Relaxed point defects in LaAlN2 (P21/c)

Each is one defect in a periodic cell, named by the atoms that it adds and removes. Nearby atoms may have rearranged, and its site needn't be the most stable one. Unless it was free, the lattice is the bulk crystal's, which may come from another functional.

One N vacancy (Al16La16N31, charge +3), loosely relaxed in r2SCAN:
63
Lattice="-3.6085 7.467 -5.5123 -3.6085 -7.467 -5.5123 -11.5424 0 -0.1338" pbc="T T T"
La -15.521 0.695 -9.437
La -10.019 0.51 -9.341
Al -8.747 -2.684 -8.923
Al -14.488 -2.629 -8.824
N -12.97 1.371 -8.82
N -15.439 3.206 -8.663
N -6.712 1.556 -8.604
N -9.541 3.053 -8.621
N -7.073 -3.032 -8.04
N -9.817 -1.475 -8.009
N -15.386 -1.246 -7.961
N -12.847 -3.068 -7.886
Al -8.055 2.397 -7.754
Al -13.758 2.727 -7.827
La -12.586 -0.535 -7.352
La -6.604 -0.683 -7.347
La -10.828 -4.299 -6.731
La -5.144 -4.493 -6.581
La -10.945 3.209 -6.587
La -5.13 2.874 -6.426
Al -9.785 -1.046 -6.197
N -13.762 -5.255 -6.089
N -10.586 0.71 -6.069
Al -9.732 6.411 -6.135
N -8.184 -4.953 -5.993
Al -3.909 -1.114 -5.961
N -14.058 2.404 -6.024
N -7.998 2.544 -5.963
Al -4.092 6.387 -5.948
N -4.92 -6.805 -5.694
N -4.897 0.483 -5.603
N -8.067 -0.616 -5.409
N -13.79 -0.63 -5.278
N -5.16 5.033 -5.272
N -8.092 6.93 -5.266
Al -8.932 1.109 -5.173
N -10.537 5.064 -5.153
Al -9.041 -6.338 -5.131
N -4.443 -2.674 -5.09
N -10.583 -2.386 -5.149
N -14.007 6.765 -5.122
Al -3.217 -6.415 -4.902
La -13.493 -3.267 -4.865
Al -3.195 1.02 -4.87
La -8.118 -3.072 -4.577
La -13.605 4.296 -4.602
La -7.915 4.455 -4.479
La -11.915 0.626 -3.957
La -6.358 0.592 -3.723
Al -5.242 -2.761 -3.489
Al -10.92 -2.58 -3.302
N -9.13 1.332 -3.335
N -5.899 3.005 -3.229
N -11.716 3.104 -3.207
N -3.148 1.402 -3.035
N -9.233 -3.048 -2.425
N -5.587 -1.386 -2.395
N -11.678 -1.15 -2.407
Al -10.033 2.645 -2.387
Al -4.264 2.699 -2.306
La -3.125 -0.548 -1.796
La -9.136 -0.498 -1.705
N -7.043 0.616 -0.547

One N vacancy (Al16La16N31, charge -3), loosely relaxed in r2SCAN:
63
Lattice="-3.6085 7.467 -5.5123 -3.6085 -7.467 -5.5123 -11.5424 0 -0.1338" pbc="T T T"
La -15.414 0.557 -9.471
La -9.825 0.675 -9.329
Al -14.455 -2.624 -8.917
Al -8.725 -2.645 -8.847
N -12.831 1.245 -8.8
N -15.265 3.091 -8.747
N -9.6 3.037 -8.615
N -12.784 -3.124 -8.103
N -7.053 -3.064 -8.042
N -9.782 -1.4 -7.973
N -15.2 -1.269 -7.915
Al -13.62 2.637 -7.87
N -7.032 4.275 -7.886
Al -7.905 2.471 -7.567
La -6.69 -0.443 -7.505
La -12.567 -0.622 -7.285
La -10.879 -4.265 -6.661
La -5.043 3.053 -6.601
La -10.87 3.161 -6.557
La -5.12 -4.423 -6.532
Al -9.742 -1.031 -6.162
Al -9.801 6.456 -6.199
N -10.574 -6.722 -6.093
N -13.9 -5.07 -6.066
Al -3.998 -1.112 -5.969
N -13.844 2.353 -6.038
Al -4.036 6.413 -5.972
N -4.885 -6.82 -5.945
N -8.037 -4.956 -5.946
N -10.735 0.592 -5.896
N -4.847 0.585 -5.753
N -8.595 2.723 -5.761
N -8.133 6.86 -5.381
N -8.079 -0.507 -5.345
N -10.495 -2.418 -5.187
N -13.859 -0.688 -5.204
N -5.075 5.107 -5.175
N -10.875 5.287 -5.222
N -13.948 6.801 -5.175
Al -8.931 -6.357 -5.138
N -4.758 -2.553 -5.096
Al -14.724 1.028 -5.08
Al -9.089 1.105 -5.042
Al -3.202 -6.369 -4.848
La -13.684 -3.261 -4.557
La -7.816 -3.005 -4.561
La -13.616 4.31 -4.616
La -7.76 4.506 -4.588
La -11.969 0.587 -3.819
La -6.284 0.587 -3.842
Al -10.804 -2.689 -3.385
Al -5.049 -2.805 -3.269
N -9.363 1.175 -3.204
N -11.739 3.146 -3.234
N -5.94 3.063 -3.156
N -3.323 1.346 -3.122
N -9.142 -3.12 -2.53
N -6.008 -1.404 -2.496
N -11.633 -1.345 -2.417
Al -10.075 2.663 -2.375
Al -4.275 2.689 -2.288
La -3.11 -0.672 -1.786
La -9.032 -0.657 -1.724

One N vacancy (Al16La16N31, charge +1), relaxed in r2SCAN:
63
Lattice="-3.6085 7.467 -5.5123 -3.6085 -7.467 -5.5123 -11.5424 0 -0.1338" pbc="T T T"
N -17.523 -0.573 -10.682
La -15.571 0.628 -9.376
La -9.94 0.602 -9.327
Al -14.439 -2.682 -8.91
Al -8.681 -2.663 -8.855
N -12.835 1.306 -8.732
N -15.351 3.143 -8.681
N -9.551 3.083 -8.697
N -12.776 -3.116 -8.032
N -7.017 -3.111 -7.967
N -15.233 -1.284 -8.007
N -9.441 -1.265 -7.923
Al -7.893 2.65 -7.857
Al -13.688 2.681 -7.828
La -12.601 -0.636 -7.33
La -6.816 -0.719 -7.215
La -10.905 3.102 -6.65
La -10.886 -4.377 -6.614
La -5.144 -4.367 -6.533
La -5.146 3.116 -6.525
Al -9.785 -1.063 -6.106
Al -4.008 -1.059 -6.055
Al -9.769 6.375 -6.116
N -13.927 -5.031 -6
N -8.203 -5.027 -5.956
N -13.882 2.425 -5.993
N -8.021 2.35 -6.02
Al -4.005 6.439 -5.99
N -10.683 -6.877 -5.9
N -10.639 0.647 -5.922
N -4.889 0.64 -5.893
N -4.916 -6.82 -5.766
N -13.899 -0.639 -5.288
N -10.68 -2.414 -5.218
N -4.998 -2.375 -5.219
N -8.11 -0.662 -5.237
N -10.595 4.98 -5.23
N -4.864 5.03 -5.171
N -8.113 6.827 -5.236
Al -9.027 -6.411 -5.056
Al -14.776 1.065 -5.118
Al -8.963 1.059 -5.07
Al -3.26 -6.354 -4.932
La -13.55 -3.097 -4.652
La -7.878 -3.123 -4.554
La -7.88 4.309 -4.558
La -13.617 4.353 -4.617
La -11.974 0.648 -3.909
La -6.194 0.612 -3.829
Al -5.079 -2.667 -3.379
Al -10.835 -2.635 -3.364
N -9.161 1.332 -3.234
N -3.488 1.28 -3.152
N -11.737 3.102 -3.182
N -5.981 3.126 -3.137
N -3.398 -3.129 -2.553
N -9.172 -3.094 -2.505
N -5.888 -1.306 -2.427
N -11.598 -1.215 -2.439
Al -10.07 2.666 -2.323
Al -4.322 2.668 -2.265
La -3.194 -0.651 -1.772
La -8.986 -0.593 -1.799

One N vacancy (Al16La16N31, charge -1), loosely relaxed in r2SCAN:
63
Lattice="-3.6085 7.467 -5.5123 -3.6085 -7.467 -5.5123 -11.5424 0 -0.1338" pbc="T T T"
N -17.58 -0.6 -10.552
La -15.478 0.642 -9.375
La -9.976 0.611 -9.283
Al -14.426 -2.684 -8.923
Al -8.765 -2.653 -8.848
N -12.86 1.304 -8.772
N -15.324 3.167 -8.659
N -9.585 3.087 -8.62
N -12.772 -3.162 -8.076
N -7.079 -3.033 -8.021
N -15.182 -1.295 -7.974
N -9.901 -1.509 -7.947
Al -7.871 2.514 -7.873
Al -13.676 2.688 -7.836
La -6.77 -0.501 -7.362
La -12.59 -0.672 -7.348
La -10.85 -4.242 -6.671
La -10.944 3.149 -6.645
La -5.106 -4.441 -6.536
La -5.141 3.057 -6.51
Al -9.821 -1.077 -6.15
Al -9.781 6.424 -6.19
N -10.666 -6.805 -6.005
N -13.928 -5.114 -6.046
N -8.185 -4.948 -5.96
Al -3.987 -1.106 -6.016
N -10.615 0.681 -5.999
N -7.839 2.29 -5.987
N -13.848 2.4 -6
Al -4.046 6.478 -5.897
N -4.847 0.59 -5.803
N -4.923 -6.772 -5.719
N -8.124 -0.681 -5.359
N -13.854 -0.662 -5.256
N -8.134 6.86 -5.34
N -4.798 -2.528 -5.162
N -10.613 5.063 -5.239
N -5.081 5.13 -5.168
Al -9.011 -6.37 -5.112
N -10.733 -2.33 -5.145
Al -14.73 1.042 -5.085
Al -8.94 1.041 -5.145
Al -3.254 -6.331 -4.759
La -13.598 -3.202 -4.601
La -7.839 -3.041 -4.561
La -13.631 4.317 -4.568
La -7.835 4.396 -4.613
La -11.922 0.6 -3.942
La -6.249 0.631 -3.833
Al -5.045 -2.724 -3.324
Al -10.846 -2.609 -3.311
N -9.222 1.261 -3.297
N -11.728 3.099 -3.236
N -5.941 3.053 -3.187
N -3.333 1.352 -3.114
N -3.403 -3.159 -2.471
N -9.16 -3.071 -2.493
N -5.927 -1.327 -2.493
Al -10.063 2.635 -2.363
N -11.586 -1.194 -2.348
Al -4.293 2.698 -2.282
La -3.127 -0.663 -1.768
La -9.063 -0.544 -1.705

One N vacancy (Al16La16N31, charge +2, atomic moments summing to 0.4 μB), loosely relaxed in r2SCAN:
63
Lattice="-3.6085 7.467 -5.5123 -3.6085 -7.467 -5.5123 -11.5424 0 -0.1338" pbc="T T T"
La -15.537 0.675 -9.424
La -9.974 0.552 -9.335
Al -8.731 -2.678 -8.898
Al -14.471 -2.634 -8.859
N -12.931 1.34 -8.793
N -15.413 3.176 -8.681
N -6.769 1.477 -8.618
N -9.543 3.073 -8.621
N -12.82 -3.082 -7.95
N -7.059 -3.047 -8.022
N -9.749 -1.418 -8
N -15.324 -1.238 -7.98
Al -7.982 2.515 -7.767
Al -13.736 2.704 -7.833
La -6.654 -0.658 -7.319
La -12.592 -0.572 -7.346
La -10.857 -4.293 -6.674
La -5.145 -4.481 -6.577
La -10.924 3.184 -6.596
La -5.117 2.919 -6.454
Al -9.779 -1.05 -6.178
N -13.812 -5.18 -6.065
Al -9.743 6.423 -6.139
N -10.656 -6.833 -6.018
N -8.167 -4.962 -5.971
Al -3.935 -1.109 -5.99
N -10.61 0.687 -6.029
N -14.038 2.403 -6.024
N -8.027 2.513 -5.954
Al -4.07 6.38 -5.973
N -4.909 -6.827 -5.723
N -4.9 0.514 -5.664
N -8.078 -0.615 -5.371
N -13.823 -0.648 -5.268
N -8.091 6.914 -5.27
N -10.582 -2.394 -5.165
N -5.081 5.016 -5.242
N -10.554 5.062 -5.184
N -13.964 6.772 -5.186
Al -14.755 -6.425 -5.059
Al -9.028 -6.347 -5.109
N -4.592 -2.622 -5.149
Al -8.953 1.1 -5.147
Al -3.209 1.019 -4.888
La -13.588 -3.246 -4.744
La -8.026 -3.075 -4.567
La -13.615 4.304 -4.606
La -7.89 4.441 -4.506
La -11.925 0.62 -3.931
La -6.338 0.612 -3.748
Al -5.151 -2.734 -3.429
Al -10.9 -2.608 -3.331
N -9.174 1.31 -3.308
N -5.925 3.037 -3.189
N -11.721 3.113 -3.212
N -3.221 1.374 -3.053
N -9.218 -3.073 -2.454
N -5.691 -1.333 -2.42
N -11.672 -1.191 -2.43
Al -10.044 2.653 -2.374
Al -4.282 2.695 -2.289
La -3.151 -0.579 -1.79
La -9.089 -0.548 -1.743

One N vacancy (Al16La16N31, charge -2, atomic moments summing to 0.4 μB), loosely relaxed in r2SCAN:
63
Lattice="-3.6085 7.467 -5.5123 -3.6085 -7.467 -5.5123 -11.5424 0 -0.1338" pbc="T T T"
N -17.616 -0.623 -10.492
La -15.471 0.692 -9.401
La -9.961 0.595 -9.293
Al -14.438 -2.685 -8.864
Al -8.786 -2.665 -8.863
N -12.882 1.313 -8.788
N -9.61 3.071 -8.656
N -15.332 3.19 -8.631
N -12.784 -3.15 -8.025
N -7.104 -3.038 -8.042
N -9.948 -1.527 -7.974
N -15.216 -1.27 -7.973
Al -7.846 2.495 -7.954
Al -13.674 2.697 -7.816
La -6.706 -0.537 -7.401
La -12.603 -0.637 -7.338
La -10.908 3.182 -6.671
La -10.873 -4.24 -6.644
La -5.176 3.054 -6.504
La -5.192 -4.439 -6.43
Al -9.808 -1.074 -6.183
Al -9.782 6.412 -6.177
N -13.557 -5.359 -6.077
N -10.617 -6.805 -6.02
N -8.131 -4.943 -5.956
Al -3.996 -1.088 -6.01
N -10.628 0.673 -6.04
N -13.818 2.386 -5.979
N -7.884 2.363 -6.031
Al -4.052 6.478 -5.867
N -4.846 0.621 -5.804
N -4.905 -6.771 -5.744
N -8.099 -0.652 -5.432
N -8.117 6.853 -5.353
N -13.861 -0.671 -5.26
N -4.916 -2.438 -5.172
Al -8.931 1.059 -5.221
N -10.577 5.048 -5.185
N -5.125 5.131 -5.184
Al -8.98 -6.367 -5.127
N -10.622 -2.349 -5.117
Al -14.728 1.04 -5.076
Al -3.244 -6.277 -4.771
La -13.671 -3.328 -4.612
La -13.605 4.318 -4.558
La -7.863 4.392 -4.593
La -7.893 -3.003 -4.53
La -11.905 0.631 -3.94
La -6.266 0.598 -3.841
N -9.231 1.275 -3.386
Al -5.081 -2.728 -3.341
Al -10.853 -2.587 -3.285
N -5.953 3.032 -3.187
N -3.354 1.322 -3.109
N -11.729 3.096 -3.122
N -3.428 -3.137 -2.495
N -6.012 -1.376 -2.481
N -9.171 -3.067 -2.45
Al -10.017 2.611 -2.357
N -11.591 -1.162 -2.332
Al -4.299 2.686 -2.291
La -3.092 -0.695 -1.786
La -9.089 -0.414 -1.643

One N vacancy (Al16La16N31, charge -4, atomic moments summing to 0.5 μB), loosely relaxed in r2SCAN:
63
Lattice="-3.6085 7.467 -5.5123 -3.6085 -7.467 -5.5123 -11.5424 0 -0.1338" pbc="T T T"
La -15.419 0.554 -9.487
La -9.785 0.715 -9.343
Al -14.452 -2.64 -8.902
Al -8.748 -2.631 -8.837
N -12.824 1.24 -8.793
N -15.253 3.084 -8.763
N -9.667 3.088 -8.582
N -12.778 -3.142 -8.112
N -7.091 -3.027 -8.012
N -9.865 -1.409 -8.002
N -15.202 -1.283 -7.901
Al -13.615 2.641 -7.879
N -7.08 4.304 -7.848
Al -7.93 2.506 -7.579
La -6.665 -0.443 -7.518
La -12.56 -0.635 -7.286
La -10.904 -4.263 -6.639
La -5.028 3.059 -6.616
La -5.09 -4.443 -6.465
La -10.902 3.176 -6.539
Al -9.737 -1.036 -6.196
Al -9.804 6.469 -6.197
N -10.556 -6.71 -6.074
N -13.731 -5.193 -6.105
Al -3.991 -1.097 -5.954
N -13.848 2.379 -6.043
Al -4.031 6.395 -5.956
N -7.993 -4.974 -5.932
N -10.742 0.578 -5.906
N -4.839 0.618 -5.766
N -8.604 2.726 -5.766
N -8.066 -0.494 -5.412
N -8.125 6.854 -5.401
N -10.43 -2.424 -5.189
N -13.86 -0.668 -5.194
N -5.065 5.076 -5.172
N -10.87 5.302 -5.204
N -13.953 6.771 -5.154
Al -8.911 -6.361 -5.129
N -4.812 -2.493 -5.081
Al -14.718 1.049 -5.083
Al -9.089 1.097 -5.082
Al -3.21 -6.351 -4.84
La -13.79 -3.4 -4.55
La -7.814 -2.991 -4.562
La -13.623 4.3 -4.563
La -7.755 4.516 -4.602
La -6.3 0.604 -3.853
La -11.967 0.564 -3.818
Al -10.808 -2.693 -3.404
Al -5.088 -2.773 -3.256
N -9.338 1.143 -3.25
N -11.718 3.124 -3.219
N -3.308 1.388 -3.13
N -5.946 3.06 -3.137
N -9.145 -3.114 -2.531
N -6.063 -1.373 -2.498
N -11.613 -1.355 -2.406
Al -10.038 2.625 -2.404
Al -4.273 2.708 -2.27
La -3.091 -0.649 -1.8
La -9.045 -0.649 -1.704
N -1.271 0.613 -0.476

One La vacancy (Al16La15N32, charge -3), loosely relaxed in r2SCAN:
63
Lattice="-3.6085 7.467 -5.5123 -3.6085 -7.467 -5.5123 -11.5424 0 -0.1338" pbc="T T T"
La -15.546 0.506 -9.357
La -9.835 0.729 -9.329
Al -14.452 -2.726 -8.968
N -15.144 2.962 -8.868
Al -8.697 -2.689 -8.754
N -12.673 1.187 -8.656
N -9.584 3.181 -8.652
N -7.075 1.393 -8.632
N -12.778 -3.211 -8.218
N -9.535 -1.224 -8.013
N -7.04 -3.102 -7.868
N -15.234 -1.42 -7.904
Al -13.566 2.624 -7.899
Al -7.962 2.759 -7.738
La -12.575 -0.794 -7.267
La -6.708 -0.588 -7.291
La -5.09 3.284 -6.952
La -10.908 3.111 -6.591
La -11.246 -4.354 -6.399
La -4.882 -4.271 -6.433
Al -9.724 -1.037 -6.191
N -13.915 -5.146 -6.149
N -13.849 2.525 -6.058
Al -9.806 6.429 -6.118
N -4.872 0.724 -5.973
Al -4.011 6.356 -5.953
Al -3.953 -1.055 -5.947
N -10.701 0.594 -5.883
N -8.322 2.492 -5.923
N -4.876 -6.881 -5.816
N -10.628 -6.787 -5.825
N -7.879 -5.15 -5.817
N -8.068 -0.56 -5.369
N -10.514 -2.405 -5.276
N -13.867 -0.452 -5.324
N -10.852 5.147 -5.27
N -8.13 6.784 -5.286
Al -14.794 1.191 -5.198
N -13.904 6.805 -5.176
Al -14.727 -6.385 -5.082
N -5.102 -2.246 -5.136
Al -9.031 1.046 -5.05
N -4.853 4.927 -5.109
Al -8.947 -6.421 -5.008
La -7.775 -3.033 -4.631
La -13.695 4.308 -4.556
La -7.709 4.364 -4.611
La -12.028 0.49 -3.898
La -6.182 0.724 -3.845
Al -10.846 -2.738 -3.493
Al -5.086 -2.567 -3.299
N -11.742 3.047 -3.277
N -9.212 1.152 -3.228
N -3.589 1.353 -3.222
N -6.031 3.136 -2.896
N -9.115 -3.13 -2.619
N -11.626 -1.442 -2.393
N -6.066 -1.216 -2.449
Al -10.079 2.568 -2.439
N -3.552 -2.981 -2.237
Al -4.316 2.674 -2.124
La -8.992 -0.723 -1.79
La -3.172 -0.591 -1.787

One La vacancy (Al16La15N32, charge -2, atomic moments summing to 0.7 μB), loosely relaxed in r2SCAN:
63
Lattice="-3.6085 7.467 -5.5123 -3.6085 -7.467 -5.5123 -11.5424 0 -0.1338" pbc="T T T"
La -15.543 0.56 -9.392
La -9.864 0.694 -9.331
Al -14.474 -2.69 -8.923
Al -8.676 -2.677 -8.798
N -15.155 2.968 -8.83
N -12.644 1.225 -8.685
N -9.578 3.134 -8.667
N -7.04 1.394 -8.61
N -12.796 -3.195 -8.143
N -9.455 -1.216 -7.992
N -7.014 -3.129 -7.925
N -15.24 -1.345 -7.918
Al -13.568 2.621 -7.885
Al -7.967 2.74 -7.725
La -6.714 -0.603 -7.267
La -12.604 -0.734 -7.248
La -5.106 3.263 -6.915
La -10.892 3.107 -6.612
La -11.116 -4.346 -6.453
La -5.149 -4.266 -6.489
Al -9.708 -1.038 -6.175
N -13.682 -5.282 -6.088
Al -9.798 6.41 -6.12
Al -3.961 -1.061 -5.951
N -13.816 2.487 -6.037
Al -4 6.392 -6.003
N -10.606 -6.795 -5.866
N -7.9 -5.112 -5.855
N -10.704 0.578 -5.879
N -4.884 0.724 -5.95
N -8.337 2.494 -5.902
N -4.848 -6.826 -5.831
N -10.441 -2.437 -5.254
N -13.88 -0.475 -5.308
N -8.064 -0.543 -5.311
N -8.112 6.788 -5.303
N -5.123 -2.267 -5.161
Al -14.796 1.172 -5.183
N -10.816 5.114 -5.244
N -13.885 6.846 -5.243
N -4.826 4.968 -5.139
Al -8.935 -6.415 -5.038
Al -9.054 1.051 -5.026
Al -3.219 -6.395 -4.904
La -7.83 -3.04 -4.58
La -13.665 4.333 -4.615
La -7.746 4.373 -4.602
La -12.037 0.533 -3.881
La -6.171 0.684 -3.862
Al -10.873 -2.736 -3.481
Al -5.096 -2.605 -3.319
N -9.322 1.159 -3.201
N -3.601 1.32 -3.212
N -11.773 3.086 -3.171
N -6.028 3.153 -2.957
N -9.144 -3.12 -2.564
N -6.092 -1.27 -2.455
N -11.656 -1.406 -2.435
Al -10.093 2.618 -2.414
N -3.562 -3.003 -2.243
Al -4.344 2.663 -2.173
La -8.944 -0.745 -1.828
La -3.162 -0.635 -1.82

One Al vacancy (Al15La16N32, charge -3), loosely relaxed in r2SCAN:
63
Lattice="-3.6085 7.467 -5.5123 -3.6085 -7.467 -5.5123 -11.5424 0 -0.1338" pbc="T T T"
La -16.43 0.872 -9.755
La -9.516 0.571 -9.385
Al -14.508 -2.612 -8.925
Al -8.703 -2.659 -8.806
N -15.352 3.106 -8.704
N -9.507 3.101 -8.72
N -12.517 1.454 -8.647
N -7.172 1.107 -8.483
N -12.821 -2.969 -8.112
N -15.569 -1.31 -8.134
N -7.052 -3.118 -7.929
N -9.568 -1.324 -7.854
Al -13.689 2.654 -7.875
Al -7.89 2.62 -7.747
La -12.428 -0.58 -7.449
La -6.787 -0.725 -7.145
La -10.864 3.001 -6.655
La -10.854 -4.476 -6.616
La -5.056 3.216 -6.52
La -4.814 -4.496 -6.387
Al -15.528 -1.019 -6.3
Al -15.489 6.552 -6.203
N -8.273 -5.098 -5.994
N -13.668 -4.853 -5.982
Al -9.804 -1.093 -6.018
N -13.981 2.521 -6.032
Al -9.83 6.376 -6.027
N -8.325 2.465 -5.949
N -10.708 -6.872 -5.809
N -10.684 0.6 -5.757
N -4.922 0.652 -5.827
N -13.851 -0.535 -5.48
N -13.764 6.584 -5.517
N -10.749 -2.479 -5.259
N -10.697 4.931 -5.271
Al -14.79 1.098 -5.171
N -4.721 -2.38 -5.111
N -8.158 -0.67 -5.113
N -4.896 5.208 -5.108
N -8.178 6.788 -5.142
Al -9.005 1.064 -4.957
Al -9.025 -6.441 -4.938
La -13.563 -2.938 -4.662
La -7.82 -3.267 -4.561
La -13.6 4.417 -4.554
La -7.881 4.318 -4.543
La -12.122 0.641 -3.821
La -6.168 0.609 -3.773
Al -10.849 -2.677 -3.422
Al -5.019 -2.672 -3.3
N -3.451 1.259 -3.193
N -5.927 3.087 -3.201
N -8.947 1.429 -3.139
N -11.659 3.056 -3.149
N -9.181 -3.107 -2.626
N -11.742 -1.313 -2.547
N -3.366 -3.165 -2.419
N -5.891 -1.32 -2.359
Al -9.964 2.741 -2.324
Al -4.252 2.654 -2.274
La -8.869 -0.714 -1.898
La -3.237 -0.636 -1.676
N -1.468 0.605 -0.577

One Al vacancy (Al15La16N32, charge -2, atomic moments summing to 0.7 μB), loosely relaxed in r2SCAN:
63
Lattice="-3.6085 7.467 -5.5123 -3.6085 -7.467 -5.5123 -11.5424 0 -0.1338" pbc="T T T"
La -16.133 0.716 -9.595
La -9.699 0.57 -9.382
Al -14.471 -2.643 -8.949
Al -8.707 -2.662 -8.83
N -12.566 1.423 -8.661
N -15.353 3.132 -8.704
N -9.523 3.118 -8.716
N -7.118 1.193 -8.446
N -12.787 -3.013 -8.115
N -15.396 -1.264 -8.117
N -7.066 -3.098 -7.909
N -9.549 -1.309 -7.888
Al -13.692 2.664 -7.877
Al -7.921 2.709 -7.756
La -12.534 -0.605 -7.416
La -6.815 -0.76 -7.175
La -10.912 3.022 -6.664
La -10.868 -4.445 -6.621
La -5.09 3.181 -6.527
La -4.794 -4.542 -6.354
Al -15.538 -1.031 -6.271
Al -9.816 -1.086 -6.06
Al -9.81 6.384 -6.068
N -8.3 -5.076 -5.985
N -13.774 -4.852 -6.006
N -8.209 2.408 -5.961
N -13.965 2.481 -6.043
Al -3.932 6.559 -5.991
N -4.915 0.649 -5.861
N -10.725 -6.882 -5.795
N -10.677 0.613 -5.811
N -13.875 -0.572 -5.403
N -13.753 6.598 -5.373
N -10.741 -2.457 -5.254
N -10.624 4.924 -5.286
N -4.834 -2.38 -5.171
N -8.152 -0.672 -5.179
Al -14.791 1.086 -5.158
N -8.164 6.811 -5.166
N -4.86 5.136 -5.133
Al -9.046 -6.431 -4.959
Al -9 1.05 -4.989
La -13.55 -3.014 -4.665
La -7.828 -3.223 -4.585
La -7.873 4.33 -4.558
La -13.626 4.351 -4.545
La -12.074 0.633 -3.851
La -6.193 0.637 -3.814
Al -10.838 -2.652 -3.409
Al -5.048 -2.631 -3.345
N -3.454 1.297 -3.189
N -8.995 1.397 -3.17
N -11.674 3.069 -3.172
N -5.948 3.1 -3.183
N -9.169 -3.111 -2.607
N -3.391 -3.116 -2.461
N -11.608 -1.238 -2.486
N -5.893 -1.275 -2.396
Al -9.984 2.719 -2.34
Al -4.27 2.668 -2.257
La -8.941 -0.702 -1.852
La -3.212 -0.621 -1.708
N -1.508 0.571 -0.475

One interstitial N atom (Al16La16N33, charge +1, atomic moments summing to 1.4 μB), loosely relaxed in r2SCAN:
65
Lattice="-3.6085 7.467 -5.5123 -3.6085 -7.467 -5.5123 -11.5424 0 -0.1338" pbc="T T T"
La -15.591 0.69 -9.421
La -9.738 0.588 -9.33
Al -14.415 -2.67 -8.895
Al -8.68 -2.677 -8.861
N -7.053 1.215 -8.67
N -12.746 1.399 -8.715
N -15.335 3.108 -8.677
N -9.519 3.109 -8.614
N -15.38 -1.315 -8.073
N -12.765 -3.087 -8.011
N -7.009 -3.108 -8.041
N -9.559 -1.356 -7.908
Al -7.843 2.601 -7.758
Al -13.681 2.697 -7.792
La -12.386 -0.599 -7.416
La -6.776 -0.691 -7.237
La -5.157 -4.494 -6.655
La -10.839 -4.367 -6.647
La -10.886 3.074 -6.596
La -5.096 3.13 -6.487
Al -15.332 -0.902 -6.311
Al -9.749 -1.094 -6.073
Al -9.719 6.41 -6.067
Al -3.983 6.415 -6.065
N -13.805 -5.041 -5.969
N -8.149 -5.041 -5.994
N -13.923 2.507 -5.971
N -10.631 -6.845 -5.89
N -4.843 -6.8 -5.877
N -10.617 0.627 -5.946
N -8.051 2.387 -5.931
N -4.807 0.616 -5.778
N -13.745 -0.549 -5.402
N -13.86 6.843 -5.36
N -5.702 -2.303 -5.295
N -10.619 -2.464 -5.184
N -8.119 -0.651 -5.199
N -10.547 4.995 -5.219
N -4.94 5.121 -5.166
N -8.073 6.853 -5.165
Al -14.73 -6.396 -5.125
N -4.437 -2.407 -5.067
Al -14.689 1.115 -5.052
Al -8.958 -6.387 -5.028
Al -8.97 1.055 -5.049
La -13.51 -3.087 -4.617
La -7.849 4.339 -4.561
La -13.559 4.423 -4.632
La -7.952 -3.19 -4.51
La -11.935 0.617 -3.904
La -6.224 0.607 -3.845
Al -10.845 -2.653 -3.342
N -9.182 1.319 -3.22
N -11.695 3.099 -3.17
N -5.914 3.056 -3.2
Al -5.032 -2.714 -3.126
N -3.229 1.329 -3.076
N -11.783 -1.307 -2.516
N -3.345 -3.159 -2.429
N -9.202 -3.058 -2.439
N -5.778 -1.243 -2.383
Al -10.028 2.677 -2.298
Al -4.269 2.658 -2.307
La -8.893 -0.602 -1.825
La -3.146 -0.655 -1.715

One interstitial N atom (Al16La16N33, charge +3), loosely relaxed in r2SCAN:
65
Lattice="-3.6085 7.467 -5.5123 -3.6085 -7.467 -5.5123 -11.5424 0 -0.1338" pbc="T T T"
La -15.666 0.629 -9.384
La -9.833 0.521 -9.323
Al -14.477 -2.656 -8.922
Al -8.723 -2.716 -8.89
N -12.692 1.497 -8.763
N -9.564 3.082 -8.684
N -6.956 1.265 -8.608
N -7.022 -3.101 -8.083
N -15.478 -1.321 -8.122
N -12.836 -3.046 -8.023
N -9.771 -1.566 -7.863
Al -7.896 2.618 -7.793
Al -13.558 2.746 -7.775
La -12.499 -0.59 -7.455
La -6.791 -0.691 -7.28
La -10.846 -4.529 -7.022
La -5.14 -4.358 -6.569
La -10.752 3.043 -6.557
La -5.207 3.133 -6.418
Al -15.555 -1.055 -6.284
N -8.232 -5.009 -6.102
Al -9.795 -1.162 -6.088
N -14.203 2.553 -6.097
Al -9.746 6.399 -6.078
N -13.954 -4.983 -6.019
N -8.295 2.375 -5.988
Al -4.065 6.51 -5.963
N -10.689 -6.869 -5.897
N -4.94 0.601 -5.904
N -10.712 0.456 -5.789
N -4.926 -6.734 -5.749
N -13.872 -0.576 -5.505
N -13.903 6.888 -5.299
N -4.781 -2.424 -5.151
N -8.204 -0.791 -5.167
Al -14.823 1.064 -5.191
N -10.573 4.989 -5.234
N -5.065 5.179 -5.18
Al -9.011 -6.345 -5.083
N -8.133 6.877 -5.15
Al -9.012 0.982 -4.974
Al -3.244 -6.33 -4.941
N -10.738 -2.695 -4.903
La -13.773 -2.995 -4.716
La -13.58 4.436 -4.668
N -11.132 -3.957 -4.64
La -7.921 4.362 -4.586
La -7.831 -3.284 -4.489
La -6.195 0.474 -3.888
La -12.185 0.711 -3.875
N -11.574 -4.156 -3.379
N -5.826 2.961 -3.441
Al -5.048 -2.697 -3.317
N -11.725 3.092 -3.251
N -3.261 1.239 -3.198
N -8.975 1.438 -3.155
Al -10.834 -2.4 -3.005
N -3.382 -3.162 -2.453
N -9.204 -2.986 -2.385
N -5.806 -1.308 -2.375
N -11.899 -1.134 -2.422
Al -4.222 2.616 -2.419
Al -10.088 2.699 -2.337
La -8.857 -0.494 -1.755
La -3.215 -0.688 -1.704
